Relaxed crystal structures

Ba24In16GaP31 (P1), relaxed in HSEsol:
{"group": "P1", "cell": {"a": 13.931, "b": 10.807, "c": 14.067, "alpha": 89.69, "beta": 90.02, "gamma": 90.08}, "sites": [["Ba", "1a", 0, 0.099, 0.125], ["Ba", "1a", -0.0049, 0.1014, 0.6242], ["Ba", "1a", 0.0009, 0.909, 0.3762], ["Ba", "1a", -0.0015, 0.908, 0.8748], ["Ba", "1a", 0.5001, 0.6044, 0.1277], ["Ba", "1a", 0.4964, 0.6063, 0.6272], ["Ba", "1a", 0.4976, 0.4066, 0.3782], ["Ba", "1a", 0.501, 0.4081, 0.877], ["Ba", "1a", 0.1203, 0.3734, 0.2578], ["Ba", "1a", 0.125, 0.3816, 0.7863], ["Ba", "1a", 0.864, 0.3797, 0.4681], ["Ba", "1a", 0.8754, 0.3768, 0.9815], ["Ba", "1a", 0.877, 0.6365, 0.2292], ["Ba", "1a", 0.8778, 0.6343, 0.7261], ["Ba", "1a", 0.1233, 0.6387, 0.0225], ["Ba", "1a", 0.1228, 0.6434, 0.5271], ["Ba", "1a", 0.622, 0.8756, 0.2739], ["Ba", "1a", 0.6224, 0.8761, 0.7722], ["Ba", "1a", 0.376, 0.8788, 0.4786], ["Ba", "1a", 0.3786, 0.8775, 0.9814], ["Ba", "1a", 0.3777, 0.1347, 0.2335], ["Ba", "1a", 0.3767, 0.1391, 0.7269], ["Ba", "1a", 0.6228, 0.1354, 0.0229], ["Ba", "1a", 0.6208, 0.1356, 0.5233], ["In", "1a", 0.2027, 0.1282, 0.4589], ["In", "1a", 0.2044, 0.1288, 0.9578], ["In", "1a", 0.7956, 0.1272, 0.2906], ["In", "1a", 0.7964, 0.128, 0.7935], ["In", "1a", 0.796, 0.8831, 0.0434], ["In", "1a", 0.7944, 0.8851, 0.5409], ["In", "1a", 0.204, 0.8828, 0.2061], ["In", "1a", 0.2035, 0.8874, 0.7102], ["In", "1a", 0.7002, 0.6304, 0.4612], ["In", "1a", 0.7036, 0.629, 0.9581], ["In", "1a", 0.2947, 0.6275, 0.2944], ["In", "1a", 0.2973, 0.6319, 0.7949], ["In", "1a", 0.2982, 0.3838, 0.0445], ["In", "1a", 0.2929, 0.3854, 0.548], ["In", "1a", 0.7024, 0.3836, 0.2087], ["In", "1a", 0.7045, 0.3836, 0.7094], ["Ga", "1a", 0.1073, 0.3349, 0.5097], ["P", "1a", 0.1173, 0.3308, 0.0188], ["P", "1a", 0.8828, 0.3297, 0.2322], ["P", "1a", 0.8854, 0.33, 0.737], ["P", "1a", 0.8808, 0.6831, 0.4872], ["P", "1a", 0.8833, 0.6812, 0.988], ["P", "1a", 0.1157, 0.6801, 0.263], ["P", "1a", 0.1171, 0.6839, 0.7676], ["P", "1a", 0.6167, 0.831, 0.0141], ["P", "1a", 0.6146, 0.8325, 0.515], ["P", "1a", 0.3832, 0.8297, 0.2364], ["P", "1a", 0.3829, 0.835, 0.7397], ["P", "1a", 0.3848, 0.1799, 0.4883], ["P", "1a", 0.3831, 0.1815, 0.9886], ["P", "1a", 0.6164, 0.1806, 0.2642], ["P", "1a", 0.6173, 0.1812, 0.7659], ["P", "1a", 0.1593, 0.0882, 0.2829], ["P", "1a", 0.1563, 0.0971, 0.7829], ["P", "1a", 0.8403, 0.0925, 0.4649], ["P", "1a", 0.8421, 0.0912, 0.9671], ["P", "1a", 0.8413, 0.9195, 0.2173], ["P", "1a", 0.8418, 0.9215, 0.7151], ["P", "1a", 0.1583, 0.9204, 0.0313], ["P", "1a", 0.1588, 0.9201, 0.5359], ["P", "1a", 0.6585, 0.5903, 0.2865], ["P", "1a", 0.6595, 0.5917, 0.7842], ["P", "1a", 0.3427, 0.5924, 0.4675], ["P", "1a", 0.3424, 0.5921, 0.9686], ["P", "1a", 0.3411, 0.4201, 0.2185], ["P", "1a", 0.3429, 0.4238, 0.721], ["P", "1a", 0.6571, 0.4215, 0.0354], ["P", "1a", 0.6524, 0.4225, 0.5379]]}

Ba24AuIn15P32 (P1), relaxed in HSEsol:
{"group": "P1", "cell": {"a": 13.929, "b": 10.819, "c": 13.945, "alpha": 89.47, "beta": 89.93, "gamma": 90.3}, "sites": [["Ba", "1a", 0, 0.099, 0.125], ["Ba", "1a", 0.0107, 0.1024, 0.6094], ["Ba", "1a", -0.0077, 0.8935, 0.3712], ["Ba", "1a", 0.0022, 0.9039, 0.8695], ["Ba", "1a", 0.498, 0.5949, 0.1213], ["Ba", "1a", 0.4981, 0.5938, 0.6216], ["Ba", "1a", 0.4967, 0.3964, 0.3739], ["Ba", "1a", 0.4984, 0.4031, 0.8716], ["Ba", "1a", 0.1223, 0.3646, 0.2845], ["Ba", "1a", 0.1188, 0.3737, 0.7624], ["Ba", "1a", 0.877, 0.3715, 0.4797], ["Ba", "1a", 0.876, 0.3688, 0.9748], ["Ba", "1a", 0.8743, 0.6259, 0.2243], ["Ba", "1a", 0.8777, 0.6306, 0.725], ["Ba", "1a", 0.1211, 0.6278, 0.0213], ["Ba", "1a", 0.1218, 0.6348, 0.5175], ["Ba", "1a", 0.621, 0.867, 0.2662], ["Ba", "1a", 0.6242, 0.8688, 0.7667], ["Ba", "1a", 0.3844, 0.8598, 0.4739], ["Ba", "1a", 0.3753, 0.8685, 0.9745], ["Ba", "1a", 0.3746, 0.1249, 0.2182], ["Ba", "1a", 0.3795, 0.1336, 0.7315], ["Ba", "1a", 0.6239, 0.1273, 0.0154], ["Ba", "1a", 0.6248, 0.1272, 0.5207], ["Au", "1a", 0.2375, 0.0945, 0.4426], ["In", "1a", 0.2024, 0.1224, 0.952], ["In", "1a", 0.7932, 0.1199, 0.2885], ["In", "1a", 0.7995, 0.1217, 0.7871], ["In", "1a", 0.7961, 0.8757, 0.0368], ["In", "1a", 0.795, 0.8763, 0.5388], ["In", "1a", 0.2013, 0.8724, 0.2083], ["In", "1a", 0.2081, 0.8837, 0.6972], ["In", "1a", 0.7016, 0.6199, 0.4551], ["In", "1a", 0.7033, 0.6208, 0.9543], ["In", "1a", 0.2943, 0.6177, 0.2885], ["In", "1a", 0.2942, 0.6242, 0.7871], ["In", "1a", 0.2934, 0.3763, 0.0382], ["In", "1a", 0.2835, 0.3721, 0.5404], ["In", "1a", 0.7008, 0.3747, 0.2056], ["In", "1a", 0.7037, 0.3766, 0.7059], ["P", "1a", 0.1033, 0.3482, 0.517], ["P", "1a", 0.1149, 0.3218, 0.0093], ["P", "1a", 0.8807, 0.3229, 0.2327], ["P", "1a", 0.8831, 0.3254, 0.7316], ["P", "1a", 0.8802, 0.6741, 0.4842], ["P", "1a", 0.8832, 0.6737, 0.9824], ["P", "1a", 0.114, 0.669, 0.2603], ["P", "1a", 0.117, 0.6839, 0.7559], ["P", "1a", 0.616, 0.8226, 0.009], ["P", "1a", 0.6161, 0.8224, 0.51], ["P", "1a", 0.3817, 0.8209, 0.2308], ["P", "1a", 0.3849, 0.8262, 0.7308], ["P", "1a", 0.3836, 0.1764, 0.4945], ["P", "1a", 0.3822, 0.1747, 0.9811], ["P", "1a", 0.6124, 0.171, 0.2611], ["P", "1a", 0.6179, 0.1729, 0.7637], ["P", "1a", 0.1545, 0.0716, 0.2954], ["P", "1a", 0.1591, 0.0873, 0.7763], ["P", "1a", 0.8411, 0.0837, 0.4622], ["P", "1a", 0.844, 0.0842, 0.9632], ["P", "1a", 0.8386, 0.9124, 0.2119], ["P", "1a", 0.8448, 0.9159, 0.7114], ["P", "1a", 0.1565, 0.9164, 0.0336], ["P", "1a", 0.1638, 0.9155, 0.5163], ["P", "1a", 0.6546, 0.5815, 0.2809], ["P", "1a", 0.6583, 0.5846, 0.7793], ["P", "1a", 0.3399, 0.5787, 0.4626], ["P", "1a", 0.3394, 0.5854, 0.9627], ["P", "1a", 0.3387, 0.4094, 0.2134], ["P", "1a", 0.3382, 0.4156, 0.7139], ["P", "1a", 0.6565, 0.4126, 0.0304], ["P", "1a", 0.6555, 0.412, 0.5313]]}

Ba24AgIn15P32 (P1), no spin, relaxed in HSEsol:
{"group": "P1", "cell": {"a": 13.943, "b": 10.801, "c": 13.925, "alpha": 89.72, "beta": 89.78, "gamma": 90.06}, "sites": [["Ba", "1a", 0, 0.099, 0.125], ["Ba", "1a", 0.0089, 0.1, 0.6142], ["Ba", "1a", -0.004, 0.896, 0.3734], ["Ba", "1a", 0.0045, 0.904, 0.8712], ["Ba", "1a", 0.5009, 0.597, 0.1217], ["Ba", "1a", 0.5012, 0.5979, 0.6213], ["Ba", "1a", 0.5007, 0.3987, 0.3744], ["Ba", "1a", 0.5012, 0.4031, 0.871], ["Ba", "1a", 0.1242, 0.3673, 0.2734], ["Ba", "1a", 0.1241, 0.3721, 0.7658], ["Ba", "1a", 0.8802, 0.3707, 0.477], ["Ba", "1a", 0.8787, 0.3703, 0.9755], ["Ba", "1a", 0.8772, 0.6282, 0.2255], ["Ba", "1a", 0.8805, 0.6311, 0.7258], ["Ba", "1a", 0.1243, 0.6303, 0.021], ["Ba", "1a", 0.126, 0.6301, 0.5158], ["Ba", "1a", 0.6226, 0.8692, 0.2678], ["Ba", "1a", 0.6261, 0.8705, 0.7673], ["Ba", "1a", 0.3808, 0.8723, 0.4741], ["Ba", "1a", 0.3783, 0.8711, 0.9769], ["Ba", "1a", 0.3758, 0.1274, 0.2274], ["Ba", "1a", 0.3812, 0.1327, 0.7265], ["Ba", "1a", 0.6249, 0.1295, 0.017], ["Ba", "1a", 0.6242, 0.1301, 0.5207], ["Ag", "1a", 0.2137, 0.1231, 0.4566], ["In", "1a", 0.2058, 0.1233, 0.9538], ["In", "1a", 0.7952, 0.1214, 0.2899], ["In", "1a", 0.8013, 0.1229, 0.7878], ["In", "1a", 0.7979, 0.8774, 0.0381], ["In", "1a", 0.7969, 0.8774, 0.5398], ["In", "1a", 0.2034, 0.8751, 0.2116], ["In", "1a", 0.2098, 0.8819, 0.6977], ["In", "1a", 0.7053, 0.6221, 0.4552], ["In", "1a", 0.706, 0.6226, 0.9546], ["In", "1a", 0.2977, 0.6201, 0.2896], ["In", "1a", 0.2972, 0.6248, 0.7875], ["In", "1a", 0.2974, 0.3776, 0.0389], ["In", "1a", 0.2947, 0.3737, 0.5374], ["In", "1a", 0.7036, 0.3768, 0.2052], ["In", "1a", 0.7076, 0.3781, 0.7052], ["P", "1a", 0.1166, 0.3324, 0.5057], ["P", "1a", 0.1181, 0.3239, 0.0116], ["P", "1a", 0.8828, 0.3241, 0.2329], ["P", "1a", 0.8876, 0.3259, 0.7315], ["P", "1a", 0.884, 0.6746, 0.4845], ["P", "1a", 0.8858, 0.675, 0.983], ["P", "1a", 0.1171, 0.6707, 0.261], ["P", "1a", 0.1193, 0.6814, 0.7568], ["P", "1a", 0.6184, 0.8247, 0.01], ["P", "1a", 0.6185, 0.8244, 0.5109], ["P", "1a", 0.3839, 0.8235, 0.2315], ["P", "1a", 0.3868, 0.8267, 0.7327], ["P", "1a", 0.3878, 0.1738, 0.4909], ["P", "1a", 0.3849, 0.1755, 0.9833], ["P", "1a", 0.6155, 0.1735, 0.261], ["P", "1a", 0.6211, 0.1755, 0.7632], ["P", "1a", 0.1548, 0.0762, 0.2957], ["P", "1a", 0.1612, 0.0866, 0.7783], ["P", "1a", 0.8425, 0.0853, 0.464], ["P", "1a", 0.8452, 0.0859, 0.9638], ["P", "1a", 0.841, 0.9136, 0.2135], ["P", "1a", 0.8467, 0.9158, 0.7131], ["P", "1a", 0.1591, 0.9187, 0.036], ["P", "1a", 0.1652, 0.9157, 0.5191], ["P", "1a", 0.6581, 0.5844, 0.2807], ["P", "1a", 0.6613, 0.586, 0.7796], ["P", "1a", 0.3444, 0.5843, 0.4634], ["P", "1a", 0.3422, 0.5866, 0.963], ["P", "1a", 0.3428, 0.4123, 0.2138], ["P", "1a", 0.3418, 0.4161, 0.7131], ["P", "1a", 0.6594, 0.4143, 0.0299], ["P", "1a", 0.6606, 0.414, 0.5307]]}

Ba24In15SbP32 (P1), relaxed in HSEsol:
{"group": "P1", "cell": {"a": 13.891, "b": 10.854, "c": 14.022, "alpha": 89.41, "beta": 90.04, "gamma": 90.32}, "sites": [["Ba", "1a", 0, 0.099, 0.125], ["Ba", "1a", 0.0036, 0.1032, 0.6203], ["Ba", "1a", -0.0045, 0.8948, 0.3728], ["Ba", "1a", -0.0014, 0.902, 0.8733], ["Ba", "1a", 0.4976, 0.5942, 0.1256], ["Ba", "1a", 0.4971, 0.5978, 0.6257], ["Ba", "1a", 0.494, 0.3993, 0.378], ["Ba", "1a", 0.498, 0.401, 0.8768], ["Ba", "1a", 0.1203, 0.3663, 0.29], ["Ba", "1a", 0.1187, 0.3757, 0.7681], ["Ba", "1a", 0.8755, 0.3746, 0.4855], ["Ba", "1a", 0.8751, 0.3686, 0.978], ["Ba", "1a", 0.8742, 0.6261, 0.2269], ["Ba", "1a", 0.8772, 0.6285, 0.727], ["Ba", "1a", 0.1204, 0.626, 0.0216], ["Ba", "1a", 0.117, 0.6394, 0.5211], ["Ba", "1a", 0.6216, 0.8663, 0.2696], ["Ba", "1a", 0.6228, 0.8682, 0.7714], ["Ba", "1a", 0.3801, 0.8668, 0.4767], ["Ba", "1a", 0.3757, 0.8681, 0.9779], ["Ba", "1a", 0.3777, 0.1269, 0.2244], ["Ba", "1a", 0.3773, 0.1324, 0.731], ["Ba", "1a", 0.6226, 0.1267, 0.0201], ["Ba", "1a", 0.626, 0.1276, 0.5204], ["Sb", "1a", 0.1975, 0.115, 0.456], ["In", "1a", 0.2023, 0.1217, 0.9561], ["In", "1a", 0.7952, 0.1202, 0.2915], ["In", "1a", 0.7958, 0.1205, 0.7913], ["In", "1a", 0.7956, 0.8753, 0.0412], ["In", "1a", 0.7948, 0.878, 0.5413], ["In", "1a", 0.2036, 0.8678, 0.2034], ["In", "1a", 0.2055, 0.8808, 0.7103], ["In", "1a", 0.6997, 0.6213, 0.4584], ["In", "1a", 0.702, 0.6199, 0.9583], ["In", "1a", 0.2939, 0.6187, 0.293], ["In", "1a", 0.2952, 0.6225, 0.793], ["In", "1a", 0.2929, 0.3754, 0.0436], ["In", "1a", 0.28, 0.3834, 0.5478], ["In", "1a", 0.7012, 0.3747, 0.2104], ["In", "1a", 0.7006, 0.376, 0.7098], ["P", "1a", 0.0959, 0.3648, 0.5392], ["P", "1a", 0.1144, 0.321, 0.0127], ["P", "1a", 0.8823, 0.3233, 0.2368], ["P", "1a", 0.8801, 0.3234, 0.7364], ["P", "1a", 0.8788, 0.677, 0.4864], ["P", "1a", 0.8819, 0.6738, 0.9863], ["P", "1a", 0.1134, 0.6692, 0.2624], ["P", "1a", 0.1166, 0.6811, 0.7648], ["P", "1a", 0.6155, 0.8217, 0.0135], ["P", "1a", 0.6149, 0.8247, 0.5124], ["P", "1a", 0.3831, 0.8202, 0.2348], ["P", "1a", 0.3841, 0.8258, 0.7368], ["P", "1a", 0.3707, 0.1761, 0.487], ["P", "1a", 0.3818, 0.1745, 0.9873], ["P", "1a", 0.614, 0.1712, 0.2665], ["P", "1a", 0.6146, 0.1717, 0.7651], ["P", "1a", 0.1619, 0.0725, 0.2832], ["P", "1a", 0.1578, 0.0876, 0.7815], ["P", "1a", 0.8436, 0.0848, 0.4645], ["P", "1a", 0.8418, 0.0836, 0.9661], ["P", "1a", 0.8402, 0.913, 0.2154], ["P", "1a", 0.8421, 0.9149, 0.7145], ["P", "1a", 0.1558, 0.9123, 0.0316], ["P", "1a", 0.1642, 0.9099, 0.5304], ["P", "1a", 0.6548, 0.5815, 0.2847], ["P", "1a", 0.6571, 0.5838, 0.784], ["P", "1a", 0.339, 0.5843, 0.467], ["P", "1a", 0.3402, 0.5838, 0.9675], ["P", "1a", 0.3369, 0.4102, 0.2185], ["P", "1a", 0.3408, 0.4155, 0.7182], ["P", "1a", 0.656, 0.4118, 0.0357], ["P", "1a", 0.6528, 0.4134, 0.5358]]}

Ba24In15BiP32 (P1), relaxed in HSEsol:
{"group": "P1", "cell": {"a": 13.921, "b": 10.827, "c": 14.065, "alpha": 89.68, "beta": 89.97, "gamma": 90.04}, "sites": [["Ba", "1a", 0, 0.099, 0.125], ["Ba", "1a", -0.0016, 0.102, 0.6288], ["Ba", "1a", 0.0014, 0.8998, 0.3747], ["Ba", "1a", -0.0005, 0.9033, 0.8761], ["Ba", "1a", 0.5006, 0.5992, 0.1289], ["Ba", "1a", 0.5011, 0.5991, 0.628], ["Ba", "1a", 0.5001, 0.4022, 0.3793], ["Ba", "1a", 0.5011, 0.4041, 0.8795], ["Ba", "1a", 0.1215, 0.3721, 0.2712], ["Ba", "1a", 0.1225, 0.3754, 0.7701], ["Ba", "1a", 0.88, 0.3751, 0.4824], ["Ba", "1a", 0.8775, 0.3719, 0.9808], ["Ba", "1a", 0.8772, 0.6306, 0.2295], ["Ba", "1a", 0.8782, 0.6307, 0.7291], ["Ba", "1a", 0.1229, 0.6306, 0.0205], ["Ba", "1a", 0.122, 0.6368, 0.5236], ["Ba", "1a", 0.6237, 0.8712, 0.2739], ["Ba", "1a", 0.6235, 0.8714, 0.7738], ["Ba", "1a", 0.3818, 0.8709, 0.4829], ["Ba", "1a", 0.3784, 0.8714, 0.98], ["Ba", "1a", 0.3797, 0.1293, 0.2268], ["Ba", "1a", 0.3796, 0.1335, 0.7339], ["Ba", "1a", 0.624, 0.1306, 0.0236], ["Ba", "1a", 0.6278, 0.1323, 0.5255], ["Bi", "1a", 0.2026, 0.1313, 0.4611], ["In", "1a", 0.2043, 0.1248, 0.9589], ["In", "1a", 0.7977, 0.1235, 0.2941], ["In", "1a", 0.7959, 0.1235, 0.7952], ["In", "1a", 0.7967, 0.8784, 0.0446], ["In", "1a", 0.7981, 0.8805, 0.5434], ["In", "1a", 0.2049, 0.8735, 0.2045], ["In", "1a", 0.2057, 0.881, 0.7124], ["In", "1a", 0.7046, 0.6248, 0.4604], ["In", "1a", 0.7041, 0.6237, 0.9605], ["In", "1a", 0.2967, 0.6222, 0.2956], ["In", "1a", 0.2974, 0.6249, 0.7964], ["In", "1a", 0.2967, 0.3791, 0.0459], ["In", "1a", 0.2935, 0.3853, 0.5498], ["In", "1a", 0.7043, 0.3788, 0.2112], ["In", "1a", 0.7037, 0.3794, 0.7112], ["P", "1a", 0.1072, 0.3528, 0.5322], ["P", "1a", 0.1174, 0.326, 0.0164], ["P", "1a", 0.8844, 0.3262, 0.238], ["P", "1a", 0.8826, 0.3256, 0.7401], ["P", "1a", 0.8838, 0.6788, 0.4886], ["P", "1a", 0.8836, 0.6767, 0.9886], ["P", "1a", 0.1171, 0.6736, 0.2631], ["P", "1a", 0.118, 0.6795, 0.768], ["P", "1a", 0.6172, 0.8258, 0.016], ["P", "1a", 0.6182, 0.8275, 0.5156], ["P", "1a", 0.3841, 0.8246, 0.2389], ["P", "1a", 0.385, 0.8272, 0.7391], ["P", "1a", 0.3909, 0.1815, 0.4963], ["P", "1a", 0.3839, 0.1771, 0.9893], ["P", "1a", 0.6176, 0.1758, 0.2668], ["P", "1a", 0.6166, 0.1765, 0.7673], ["P", "1a", 0.1603, 0.0806, 0.2792], ["P", "1a", 0.159, 0.089, 0.785], ["P", "1a", 0.8465, 0.0874, 0.4668], ["P", "1a", 0.8423, 0.0862, 0.9683], ["P", "1a", 0.8423, 0.9156, 0.2183], ["P", "1a", 0.8418, 0.9165, 0.7179], ["P", "1a", 0.1589, 0.9147, 0.0318], ["P", "1a", 0.1598, 0.9135, 0.5369], ["P", "1a", 0.6589, 0.5863, 0.2869], ["P", "1a", 0.6591, 0.5871, 0.7866], ["P", "1a", 0.3434, 0.5883, 0.4693], ["P", "1a", 0.3432, 0.5874, 0.9705], ["P", "1a", 0.3419, 0.4137, 0.2205], ["P", "1a", 0.3437, 0.4181, 0.7219], ["P", "1a", 0.6586, 0.4158, 0.0375], ["P", "1a", 0.6595, 0.4173, 0.537]]}

Ba23In16SnP32 (P2), no spin, relaxed in HSEsol:
{"group": "P2", "cell": {"a": 13.858, "b": 10.785, "c": 14.008, "beta": 90.17}, "sites": [["Ba", "1a", 0, 0, 0], ["Ba", "1b", 0, 0.9984, 0.5], ["Ba", "1c", 0.5, 0.5003, 0], ["Ba", "2e", 0.0005, 0.8014, 0.2499], ["Ba", "2e", 0.1227, 0.2711, 0.1477], ["Ba", "2e", 0.1234, 0.5283, 0.3966], ["Ba", "2e", 0.1235, 0.5302, 0.8964], ["Ba", "2e", 0.1283, 0.2744, 0.6455], ["Ba", "2e", 0.3779, 0.0286, 0.1069], ["Ba", "2e", 0.3782, 0.772, 0.8537], ["Ba", "2e", 0.3785, 0.0313, 0.6054], ["Ba", "2e", 0.3857, 0.7576, 0.3717], ["Ba", "2e", 0.499, 0.3037, 0.2498], ["In", "2e", 0.2017, 0.7818, 0.5845], ["In", "2e", 0.2031, 0.0232, 0.8337], ["In", "2e", 0.2048, 0.0173, 0.3325], ["In", "2e", 0.2047, 0.7778, 0.0838], ["In", "2e", 0.2967, 0.2725, 0.4125], ["In", "2e", 0.2967, 0.2789, 0.9171], ["In", "2e", 0.2991, 0.5235, 0.1701], ["In", "2e", 0.3014, 0.5274, 0.6639], ["Sn", "1d", 0.5, 0.4786, 0.5], ["P", "2e", 0.1162, 0.2226, 0.3899], ["P", "2e", 0.1162, 0.2269, 0.8876], ["P", "2e", 0.1179, 0.5748, 0.1403], ["P", "2e", 0.1187, 0.5745, 0.6381], ["P", "2e", 0.1563, 0.9904, 0.6594], ["P", "2e", 0.1574, 0.9858, 0.1586], ["P", "2e", 0.1585, 0.8119, 0.4093], ["P", "2e", 0.1579, 0.815, 0.9092], ["P", "2e", 0.342, 0.3154, 0.0913], ["P", "2e", 0.3425, 0.486, 0.8392], ["P", "2e", 0.3456, 0.4812, 0.3462], ["P", "2e", 0.36, 0.3274, 0.58], ["P", "2e", 0.3809, 0.7348, 0.6152], ["P", "2e", 0.3833, 0.0768, 0.8606], ["P", "2e", 0.3846, 0.0712, 0.3612], ["P", "2e", 0.3845, 0.7258, 0.1144]]}

Ba23CdIn16P32 (P2), no spin, relaxed in HSEsol:
{"group": "P2", "cell": {"a": 13.856, "b": 10.799, "c": 13.958, "beta": 90.26}, "sites": [["Ba", "1a", 0, 0.0003, 0], ["Ba", "1b", 0, 0, 0.5], ["Ba", "1c", 0.5, 0.5013, 0], ["Ba", "2e", 0.0003, 0.802, 0.2499], ["Ba", "2e", 0.1231, 0.2717, 0.1461], ["Ba", "2e", 0.1241, 0.5298, 0.3974], ["Ba", "2e", 0.1236, 0.5314, 0.8964], ["Ba", "2e", 0.1275, 0.2754, 0.6474], ["Ba", "2e", 0.3783, 0.0299, 0.1076], ["Ba", "2e", 0.3783, 0.0308, 0.6062], ["Ba", "2e", 0.3779, 0.7729, 0.8536], ["Ba", "2e", 0.3847, 0.7603, 0.3704], ["Ba", "2e", 0.4999, 0.3052, 0.7486], ["Cd", "1d", 0.5, 0.426, 0.5], ["In", "2e", 0.2033, 0.0242, 0.835], ["In", "2e", 0.2025, 0.7826, 0.5849], ["In", "2e", 0.2046, 0.0183, 0.3324], ["In", "2e", 0.2058, 0.7773, 0.0851], ["In", "2e", 0.2945, 0.2724, 0.413], ["In", "2e", 0.2972, 0.2807, 0.9181], ["In", "2e", 0.3023, 0.5244, 0.1753], ["In", "2e", 0.3023, 0.5287, 0.6625], ["P", "2e", 0.115, 0.2239, 0.388], ["P", "2e", 0.1166, 0.2279, 0.8893], ["P", "2e", 0.1188, 0.5759, 0.6386], ["P", "2e", 0.1204, 0.5748, 0.1436], ["P", "2e", 0.1566, 0.9909, 0.6601], ["P", "2e", 0.158, 0.8135, 0.4096], ["P", "2e", 0.158, 0.8154, 0.9101], ["P", "2e", 0.1579, 0.9861, 0.1582], ["P", "2e", 0.3422, 0.4874, 0.8392], ["P", "2e", 0.3431, 0.3171, 0.0934], ["P", "2e", 0.3499, 0.4822, 0.3539], ["P", "2e", 0.3524, 0.3229, 0.5836], ["P", "2e", 0.3822, 0.7344, 0.6137], ["P", "2e", 0.3833, 0.0781, 0.8621], ["P", "2e", 0.3845, 0.0723, 0.3618], ["P", "2e", 0.3856, 0.7265, 0.1158]]}

Ba24In15AsP32 (P1), relaxed in HSEsol:
{"group": "P1", "cell": {"a": 13.89, "b": 10.842, "c": 13.965, "alpha": 89.45, "beta": 90.12, "gamma": 90.43}, "sites": [["Ba", "1a", 0, 0.099, 0.125], ["Ba", "1a", 0.007, 0.1017, 0.6105], ["Ba", "1a", -0.0092, 0.8902, 0.3697], ["Ba", "1a", -0.0014, 0.9014, 0.8699], ["Ba", "1a", 0.4954, 0.5914, 0.1207], ["Ba", "1a", 0.4943, 0.5954, 0.6208], ["Ba", "1a", 0.4907, 0.3946, 0.3739], ["Ba", "1a", 0.4956, 0.3984, 0.8713], ["Ba", "1a", 0.1197, 0.3646, 0.2925], ["Ba", "1a", 0.1162, 0.3731, 0.763], ["Ba", "1a", 0.8725, 0.3717, 0.4816], ["Ba", "1a", 0.8735, 0.3662, 0.9742], ["Ba", "1a", 0.8716, 0.6231, 0.2229], ["Ba", "1a", 0.8751, 0.627, 0.7249], ["Ba", "1a", 0.1189, 0.6241, 0.0198], ["Ba", "1a", 0.1162, 0.6381, 0.52], ["Ba", "1a", 0.6197, 0.8636, 0.2646], ["Ba", "1a", 0.6217, 0.8659, 0.7666], ["Ba", "1a", 0.3786, 0.8643, 0.4696], ["Ba", "1a", 0.373, 0.8663, 0.9744], ["Ba", "1a", 0.3737, 0.1251, 0.2209], ["Ba", "1a", 0.3757, 0.1298, 0.7262], ["Ba", "1a", 0.6211, 0.1242, 0.0153], ["Ba", "1a", 0.6237, 0.1237, 0.5159], ["As", "1a", 0.1993, 0.102, 0.4538], ["In", "1a", 0.2003, 0.1197, 0.9517], ["In", "1a", 0.7924, 0.1178, 0.2873], ["In", "1a", 0.7962, 0.1185, 0.7869], ["In", "1a", 0.7942, 0.8733, 0.0362], ["In", "1a", 0.7923, 0.8747, 0.538], ["In", "1a", 0.2011, 0.8683, 0.2052], ["In", "1a", 0.2042, 0.8795, 0.7026], ["In", "1a", 0.6971, 0.6179, 0.4548], ["In", "1a", 0.7003, 0.6175, 0.9541], ["In", "1a", 0.2918, 0.6168, 0.288], ["In", "1a", 0.2931, 0.6202, 0.787], ["In", "1a", 0.2907, 0.3731, 0.0382], ["In", "1a", 0.2759, 0.3755, 0.5401], ["In", "1a", 0.6984, 0.3719, 0.2065], ["In", "1a", 0.6993, 0.3732, 0.7057], ["P", "1a", 0.0932, 0.3604, 0.5291], ["P", "1a", 0.1121, 0.3187, 0.0073], ["P", "1a", 0.8797, 0.3213, 0.2331], ["P", "1a", 0.8791, 0.322, 0.7315], ["P", "1a", 0.8763, 0.6734, 0.4834], ["P", "1a", 0.8805, 0.6715, 0.9818], ["P", "1a", 0.1109, 0.6676, 0.2592], ["P", "1a", 0.1148, 0.6802, 0.7597], ["P", "1a", 0.6138, 0.8193, 0.0091], ["P", "1a", 0.6126, 0.8215, 0.5087], ["P", "1a", 0.3812, 0.8185, 0.2296], ["P", "1a", 0.3822, 0.8238, 0.7317], ["P", "1a", 0.3601, 0.1677, 0.4789], ["P", "1a", 0.38, 0.1723, 0.9824], ["P", "1a", 0.611, 0.1681, 0.2623], ["P", "1a", 0.6138, 0.1685, 0.7613], ["P", "1a", 0.1606, 0.0711, 0.2924], ["P", "1a", 0.1563, 0.0853, 0.7761], ["P", "1a", 0.84, 0.0818, 0.461], ["P", "1a", 0.8416, 0.082, 0.9631], ["P", "1a", 0.8381, 0.9108, 0.211], ["P", "1a", 0.8423, 0.9133, 0.7106], ["P", "1a", 0.1535, 0.913, 0.0323], ["P", "1a", 0.1659, 0.9096, 0.52], ["P", "1a", 0.6516, 0.5785, 0.2807], ["P", "1a", 0.6551, 0.5813, 0.7792], ["P", "1a", 0.3359, 0.5798, 0.4623], ["P", "1a", 0.338, 0.5815, 0.9619], ["P", "1a", 0.3344, 0.4084, 0.2134], ["P", "1a", 0.3375, 0.412, 0.7117], ["P", "1a", 0.6539, 0.4091, 0.031], ["P", "1a", 0.6496, 0.4097, 0.5316]]}
